Relaxed surfaces of AlV3Sr6Ba2O16 (P-1)

Miller indices refer to the conventional cell with roughly a = 7.7 Å, b = 7.7 Å, c = 13.9 Å, alpha = 106.0°, beta = 106.2°, gamma = 90.0°. A slab's termination, or an adsorbate's site, needn't be the most stable one. Unless it was free, the lattice is the bulk crystal's, which may come from another functional.

A (001) slab (2 Al, 4 Ba, 32 O, 12 Sr and 6 V atoms, net moment 4 μB), relaxed in r2SCAN+U:
56
Lattice="7.6629 0 0 -0.0129 7.7638 0 0 0 26.1876" pbc="T T F"
O 4.778 0.973 6.72
Ba 2.852 2.844 6.731
Ba 6.691 6.87 6.732
O 0.948 0.972 6.828
O 0.95 4.861 6.845
O 4.784 4.853 6.864
Sr 6.698 2.844 7.015
Sr 2.841 6.869 7.019
O 2.887 0.973 8.734
V 4.781 0.975 8.736
O 6.67 0.98 8.733
O 0.932 2.942 8.728
O 4.786 2.919 8.724
O 6.735 4.847 8.727
V 0.932 4.856 8.709
O 2.821 4.862 8.73
V 4.767 4.857 8.713
O 0.947 6.771 8.738
O 4.76 6.792 8.729
Al 0.947 0.976 8.751
Sr 2.853 2.881 10.515
Sr 6.697 2.878 10.542
Sr 2.847 6.832 10.533
Sr 6.691 6.832 10.533
O 0.945 4.845 10.641
O 4.787 4.846 10.636
O 0.945 0.986 10.66
O 4.783 0.985 10.725
O 6.698 2.923 13.046
O 2.851 6.782 12.962
O 6.69 6.787 13.026
O 2.86 2.924 13.051
Sr 0.937 4.89 13.145
Sr 0.943 0.938 13.154
Sr 4.786 0.935 13.153
Sr 4.782 4.889 13.171
Al 6.688 6.793 14.935
O 2.874 0.976 14.955
O 6.687 1 14.95
O 0.906 2.921 14.959
V 2.861 2.912 14.973
O 4.82 2.907 14.956
V 6.694 2.912 14.977
O 2.848 4.85 14.965
O 6.702 4.828 14.956
O 0.964 6.789 14.953
V 2.853 6.793 14.95
O 4.747 6.796 14.952
Sr 4.79 0.9 16.668
Sr 0.933 4.924 16.67
O 2.864 2.91 16.822
O 6.694 2.913 16.841
O 6.686 6.798 16.858
Ba 0.943 0.9 16.954
Ba 4.782 4.925 16.956
O 2.857 6.797 16.966

A (001) slab with H added as an adsorbate (2 Al, 4 Ba, 1 H, 32 O, 12 Sr and 6 V atoms, net moment 5 μB), relaxed in r2SCAN+U with the first 20 atoms held:
57
Lattice="7.6629 0 0 -0.0129 7.7638 0 0 0 26.1876" pbc="T T F"
O 4.778 0.973 6.72
Ba 2.852 2.844 6.731
Ba 6.691 6.87 6.732
O 0.948 0.972 6.828
O 0.95 4.861 6.845
O 4.784 4.853 6.864
Sr 6.698 2.844 7.015
Sr 2.841 6.869 7.019
O 2.887 0.973 8.734
V 4.781 0.975 8.736
O 6.67 0.98 8.733
O 0.932 2.942 8.728
O 4.786 2.919 8.724
O 6.735 4.847 8.727
V 0.932 4.856 8.709
O 2.821 4.862 8.73
V 4.767 4.857 8.713
O 0.947 6.771 8.738
O 4.76 6.792 8.729
Al 0.947 0.976 8.751
Sr 2.852 2.883 10.508
Sr 6.694 2.878 10.549
Sr 2.844 6.835 10.546
Sr 6.691 6.83 10.488
O 0.96 4.849 10.64
O 4.766 4.849 10.635
O 0.96 0.98 10.662
O 4.759 0.98 10.727
O 6.691 6.782 12.888
O 6.686 2.922 12.995
O 2.85 2.93 13.065
O 2.84 6.782 13.084
Sr 0.924 0.976 13.17
Sr 4.783 0.976 13.167
Sr 0.913 4.849 13.164
Sr 4.776 4.853 13.19
Al 6.676 6.795 14.675
O 6.674 0.893 15.025
O 2.87 0.978 14.963
O 0.88 2.921 14.976
V 2.841 2.916 14.978
O 4.813 2.912 14.965
V 6.68 2.911 14.997
O 2.818 4.853 14.972
O 6.685 4.932 15.033
O 0.836 6.793 15.044
V 2.836 6.792 15
O 4.855 6.794 15.04
Sr 4.785 0.974 16.661
Sr 0.884 4.879 16.698
O 2.85 2.898 16.837
Ba 0.907 0.966 16.945
Ba 4.789 4.86 16.944
O 2.86 6.811 16.864
O 6.67 2.903 16.964
O 6.794 6.681 17.831
H 6.767 6.744 18.792

A (001) slab with H added as an adsorbate (2 Al, 4 Ba, 1 H, 32 O, 12 Sr and 6 V atoms, net moment 5 μB), relaxed in r2SCAN+U with the first 20 atoms held:
57
Lattice="7.6629 0 0 -0.0129 7.7638 0 0 0 26.1876" pbc="T T F"
O 4.778 0.973 6.72
Ba 2.852 2.844 6.731
Ba 6.691 6.87 6.732
O 0.948 0.972 6.828
O 0.95 4.861 6.845
O 4.784 4.853 6.864
Sr 6.698 2.844 7.015
Sr 2.841 6.869 7.019
O 2.887 0.973 8.734
V 4.781 0.975 8.736
O 6.67 0.98 8.733
O 0.932 2.942 8.728
O 4.786 2.919 8.724
O 6.735 4.847 8.727
V 0.932 4.856 8.709
O 2.821 4.862 8.73
V 4.767 4.857 8.713
O 0.947 6.771 8.738
O 4.76 6.792 8.729
Al 0.947 0.976 8.751
Sr 2.851 2.878 10.538
Sr 6.697 2.88 10.475
Sr 2.847 6.831 10.526
O 0.945 4.844 10.642
O 4.783 4.847 10.634
Sr 6.69 6.834 10.554
O 0.947 0.984 10.665
O 4.781 0.983 10.729
O 6.696 2.924 12.909
O 2.847 6.778 12.961
O 2.854 2.919 13.094
O 6.686 6.779 13.052
Sr 1.004 0.88 13.189
Sr 4.713 0.884 13.185
Sr 0.995 4.937 13.18
Sr 4.705 4.94 13.206
V 6.688 2.909 14.628
O 2.864 0.964 15.007
O 6.686 1.009 14.983
O 6.692 4.809 14.997
O 2.846 4.853 15.016
O 0.964 6.778 14.977
V 2.846 6.791 15.047
O 4.735 6.8 14.977
Al 6.68 6.788 14.971
O 0.867 2.931 15.072
V 2.854 2.91 15.057
O 4.846 2.894 15.054
Sr 4.813 0.921 16.712
Sr 0.894 4.897 16.715
O 2.864 2.902 16.876
O 6.681 6.792 16.876
Ba 0.915 0.911 16.984
Ba 4.792 4.904 16.988
O 2.848 6.792 16.997
O 6.669 2.895 17.781
H 6.672 2.878 18.744

A (001) slab with H added as an adsorbate (2 Al, 4 Ba, 1 H, 32 O, 12 Sr and 6 V atoms, net moment 5 μB), relaxed in r2SCAN+U with the first 20 atoms held:
57
Lattice="7.6629 0 0 -0.0129 7.7638 0 0 0 26.1876" pbc="T T F"
O 4.778 0.973 6.72
Ba 2.852 2.844 6.731
Ba 6.691 6.87 6.732
O 0.948 0.972 6.828
O 0.95 4.861 6.845
O 4.784 4.853 6.864
Sr 6.698 2.844 7.015
Sr 2.841 6.869 7.019
O 2.887 0.973 8.734
V 4.781 0.975 8.736
O 6.67 0.98 8.733
O 0.932 2.942 8.728
O 4.786 2.919 8.724
O 6.735 4.847 8.727
V 0.932 4.856 8.709
O 2.821 4.862 8.73
V 4.767 4.857 8.713
O 0.947 6.771 8.738
O 4.76 6.792 8.729
Al 0.947 0.976 8.751
Sr 2.853 2.88 10.529
Sr 6.698 2.88 10.512
Sr 2.847 6.832 10.529
Sr 6.69 6.833 10.537
O 0.95 4.845 10.642
O 4.779 4.847 10.637
O 0.951 0.983 10.662
O 4.775 0.983 10.729
O 6.708 2.929 12.945
O 2.85 6.78 12.967
O 6.69 6.788 13.019
O 2.866 2.923 13.115
Sr 0.96 0.899 13.166
Sr 4.76 0.9 13.168
Sr 0.953 4.929 13.16
Sr 4.754 4.927 13.185
V 6.693 2.915 14.761
O 2.872 0.974 14.992
O 6.684 0.964 14.977
V 2.853 2.914 15.045
O 2.84 4.85 15.004
O 6.699 4.863 14.984
O 0.969 6.788 14.972
V 2.847 6.793 14.999
O 4.735 6.797 14.97
Al 6.684 6.794 14.951
O 0.843 2.923 15.079
O 4.885 2.905 15.075
Sr 4.812 0.89 16.701
Sr 0.899 4.935 16.717
O 2.866 2.905 16.861
O 6.682 6.799 16.899
Ba 0.93 0.885 16.985
Ba 4.786 4.944 16.988
O 2.852 6.798 16.992
O 6.702 2.93 17.68
H 6.7 2.915 18.644

A (001) slab with H added as an adsorbate (2 Al, 4 Ba, 1 H, 32 O, 12 Sr and 6 V atoms, net moment 5 μB), relaxed in r2SCAN+U with the first 20 atoms held:
57
Lattice="7.6629 0 0 -0.0129 7.7638 0 0 0 26.1876" pbc="T T F"
O 4.778 0.973 6.72
Ba 2.852 2.844 6.731
Ba 6.691 6.87 6.732
O 0.948 0.972 6.828
O 0.95 4.861 6.845
O 4.784 4.853 6.864
Sr 6.698 2.844 7.015
Sr 2.841 6.869 7.019
O 2.887 0.973 8.734
V 4.781 0.975 8.736
O 6.67 0.98 8.733
O 0.932 2.942 8.728
O 4.786 2.919 8.724
O 6.735 4.847 8.727
V 0.932 4.856 8.709
O 2.821 4.862 8.73
V 4.767 4.857 8.713
O 0.947 6.771 8.738
O 4.76 6.792 8.729
Al 0.947 0.976 8.751
Sr 2.854 2.883 10.525
Sr 6.699 2.88 10.528
Sr 2.849 6.835 10.505
Sr 6.693 6.833 10.549
O 0.945 4.851 10.64
O 4.787 4.853 10.633
O 0.947 0.975 10.658
O 4.78 0.97 10.725
O 2.855 6.786 12.931
O 2.862 2.928 13.038
O 6.701 2.928 12.972
O 6.693 6.788 13.087
Sr 0.91 1.004 13.164
Sr 4.832 1.015 13.165
Sr 0.896 4.813 13.16
Sr 4.823 4.816 13.181
V 2.863 6.794 14.749
O 2.886 0.947 14.974
O 6.704 0.987 14.976
O 0.942 2.914 14.985
V 2.866 2.912 15.01
O 4.792 2.918 14.98
V 6.699 2.911 14.99
O 6.696 4.841 14.987
O 2.849 4.882 14.988
O 1.03 6.783 15.041
O 4.691 6.804 15.05
Al 6.692 6.793 14.987
Sr 4.839 0.977 16.711
Sr 0.898 4.858 16.704
O 2.874 2.906 16.861
O 6.693 6.798 16.881
Ba 0.887 0.97 16.985
O 6.69 2.903 16.984
Ba 4.84 4.847 16.99
O 2.859 6.789 17.666
H 2.855 6.787 18.629

A (001) slab with H added as an adsorbate (2 Al, 4 Ba, 1 H, 32 O, 12 Sr and 6 V atoms, net moment 5 μB), relaxed in r2SCAN+U with the first 20 atoms held:
57
Lattice="7.6629 0 0 -0.0129 7.7638 0 0 0 26.1876" pbc="T T F"
O 4.778 0.973 6.72
Ba 2.852 2.844 6.731
Ba 6.691 6.87 6.732
O 0.948 0.972 6.828
O 0.95 4.861 6.845
O 4.784 4.853 6.864
Sr 6.698 2.844 7.015
Sr 2.841 6.869 7.019
O 2.887 0.973 8.734
V 4.781 0.975 8.736
O 6.67 0.98 8.733
O 0.932 2.942 8.728
O 4.786 2.919 8.724
O 6.735 4.847 8.727
V 0.932 4.856 8.709
O 2.821 4.862 8.73
V 4.767 4.857 8.713
O 0.947 6.771 8.738
O 4.76 6.792 8.729
Al 0.947 0.976 8.751
Sr 2.852 2.885 10.452
Sr 6.69 6.832 10.516
Sr 6.698 2.875 10.562
O 0.941 4.848 10.64
O 4.793 4.849 10.636
Sr 2.847 6.833 10.557
O 0.943 0.983 10.664
O 4.785 0.983 10.729
O 2.868 2.97 12.92
O 2.853 6.778 12.99
O 6.688 6.793 13.024
O 6.711 2.9 13.072
Sr 0.877 0.89 13.182
Sr 4.849 0.885 13.183
Sr 0.864 4.943 13.178
Sr 4.85 4.938 13.205
V 2.861 2.916 14.644
O 2.874 1.033 15
O 6.686 0.951 14.987
O 4.719 2.897 15.036
V 6.694 2.897 15.036
O 2.851 4.797 15.027
O 6.703 4.881 14.986
O 0.977 6.79 14.977
V 2.856 6.791 15.012
O 4.735 6.803 14.985
Al 6.684 6.796 15.014
O 1.023 2.927 15.051
Sr 4.791 0.93 16.738
Sr 0.898 4.928 16.714
O 6.722 2.952 16.887
O 6.696 6.796 16.931
Ba 0.939 0.929 16.984
Ba 4.794 4.901 16.99
O 2.854 6.791 16.966
O 3.009 2.772 17.789
H 2.978 2.804 18.752

A (001) slab with H added as an adsorbate (2 Al, 4 Ba, 1 H, 32 O, 12 Sr and 6 V atoms, net moment 5 μB), relaxed in r2SCAN+U with the first 20 atoms held:
57
Lattice="7.6629 0 0 -0.0129 7.7638 0 0 0 26.1876" pbc="T T F"
O 4.778 0.973 6.72
Ba 2.852 2.844 6.731
Ba 6.691 6.87 6.732
O 0.948 0.972 6.828
O 0.95 4.861 6.845
O 4.784 4.853 6.864
Sr 6.698 2.844 7.015
Sr 2.841 6.869 7.019
O 2.887 0.973 8.734
V 4.781 0.975 8.736
O 6.67 0.98 8.733
O 0.932 2.942 8.728
O 4.786 2.919 8.724
O 6.735 4.847 8.727
V 0.932 4.856 8.709
O 2.821 4.862 8.73
V 4.767 4.857 8.713
O 0.947 6.771 8.738
O 4.76 6.792 8.729
Al 0.947 0.976 8.751
Sr 2.852 2.883 10.453
Sr 6.691 6.833 10.517
Sr 6.697 2.879 10.563
O 0.945 4.855 10.641
O 4.787 4.855 10.636
Sr 2.849 6.834 10.558
O 0.947 0.977 10.663
O 4.779 0.976 10.729
O 2.861 2.938 12.934
O 6.704 2.921 13.004
O 2.856 6.778 12.998
O 6.688 6.796 13.054
Sr 0.88 0.907 13.171
Sr 4.852 0.904 13.177
Sr 0.869 4.934 13.169
Sr 4.847 4.932 13.192
V 2.862 2.919 14.662
O 2.874 1.036 15.019
O 6.693 1.01 14.992
O 1.011 2.928 15.049
O 4.72 2.908 15.04
V 6.698 2.914 15.04
O 2.851 4.794 15.038
O 6.703 4.829 14.991
O 0.967 6.786 14.983
V 2.855 6.798 15.027
O 4.747 6.807 14.99
Al 6.689 6.798 15.015
Sr 0.9 4.909 16.746
Sr 4.803 0.951 16.755
O 6.7 6.792 16.909
Ba 0.924 0.95 17.012
O 6.699 2.931 16.978
Ba 4.799 4.893 17.015
O 2.854 6.8 16.977
O 2.979 2.802 17.78
H 2.974 2.796 18.743

A (001) slab with H added as an adsorbate (2 Al, 4 Ba, 1 H, 32 O, 12 Sr and 6 V atoms, net moment 5 μB), relaxed in r2SCAN+U with the first 20 atoms held:
57
Lattice="7.6629 0 0 -0.0129 7.7638 0 0 0 26.1876" pbc="T T F"
O 4.778 0.973 6.72
Ba 2.852 2.844 6.731
Ba 6.691 6.87 6.732
O 0.948 0.972 6.828
O 0.95 4.861 6.845
O 4.784 4.853 6.864
Sr 6.698 2.844 7.015
Sr 2.841 6.869 7.019
O 2.887 0.973 8.734
V 4.781 0.975 8.736
O 6.67 0.98 8.733
O 0.932 2.942 8.728
O 4.786 2.919 8.724
O 6.735 4.847 8.727
V 0.932 4.856 8.709
O 2.821 4.862 8.73
V 4.767 4.857 8.713
O 0.947 6.771 8.738
O 4.76 6.792 8.729
Al 0.947 0.976 8.751
Sr 2.852 2.884 10.514
Sr 6.697 2.876 10.545
Sr 2.846 6.835 10.542
Sr 6.691 6.829 10.497
O 0.95 4.85 10.642
O 4.781 4.849 10.636
O 0.95 0.982 10.663
O 4.777 0.981 10.729
O 6.692 6.778 12.895
O 2.853 2.933 12.975
O 6.699 2.918 13.091
O 2.854 6.785 13.074
Sr 0.968 0.974 13.174
Sr 4.754 0.975 13.169
Sr 0.966 4.853 13.165
Sr 4.751 4.856 13.192
Al 6.686 6.794 14.677
O 6.683 0.9 15.019
O 2.872 0.971 14.972
O 0.985 2.921 14.976
V 2.853 2.918 14.982
O 4.733 2.912 14.963
V 6.691 2.915 14.99
O 2.842 4.859 14.989
O 6.7 4.921 15.025
O 0.852 6.788 15.048
V 2.85 6.794 15.01
O 4.859 6.797 15.046
Sr 4.755 0.979 16.671
Sr 0.939 4.872 16.701
O 6.683 2.903 16.841
Ba 0.955 0.969 16.945
Ba 4.763 4.856 16.948
O 2.863 6.807 16.879
O 2.872 2.902 16.964
O 6.786 6.687 17.834
H 6.771 6.711 18.796

A (001) slab (2 Al, 4 Ba, 32 O, 12 Sr and 6 V atoms, net moment 4 μB), relaxed in r2SCAN+U with the first 20 atoms held:
56
Lattice="7.6629 0 0 -0.0129 7.7638 0 0 0 26.1876" pbc="T T F"
O 4.778 0.973 6.72
Ba 2.852 2.844 6.731
Ba 6.691 6.87 6.732
O 0.948 0.972 6.828
O 0.95 4.861 6.845
O 4.784 4.853 6.864
Sr 6.698 2.844 7.015
Sr 2.841 6.869 7.019
O 2.887 0.973 8.734
V 4.781 0.975 8.736
O 6.67 0.98 8.733
O 0.932 2.942 8.728
O 4.786 2.919 8.724
O 6.735 4.847 8.727
V 0.932 4.856 8.709
O 2.821 4.862 8.73
V 4.767 4.857 8.713
O 0.947 6.771 8.738
O 4.76 6.792 8.729
Al 0.947 0.976 8.751
Sr 2.853 2.881 10.521
Sr 6.697 2.878 10.537
Sr 2.846 6.834 10.534
Sr 6.69 6.831 10.524
O 0.951 4.85 10.64
O 4.781 4.85 10.634
O 0.951 0.981 10.66
O 4.775 0.98 10.725
O 2.864 2.923 13.042
O 6.706 2.925 13.038
O 2.853 6.78 13.035
O 6.689 6.787 12.977
Sr 0.912 0.936 13.166
Sr 4.814 0.938 13.161
Sr 0.904 4.896 13.153
Sr 4.81 4.895 13.182
O 2.871 1.006 14.937
O 6.69 0.963 14.944
O 0.986 2.927 14.945
O 4.747 2.908 14.939
O 6.697 4.868 14.947
O 0.918 6.786 14.944
V 2.853 6.8 14.947
O 4.791 6.803 14.946
Al 6.687 6.797 14.916
V 2.855 2.92 14.966
V 6.689 2.916 14.952
O 2.849 4.818 14.95
Sr 4.841 0.906 16.632
Sr 0.876 4.931 16.637
O 2.875 2.902 16.796
O 6.699 2.917 16.827
O 2.855 6.796 16.83
Ba 0.892 0.91 16.911
Ba 4.83 4.921 16.914
O 6.688 6.797 16.915
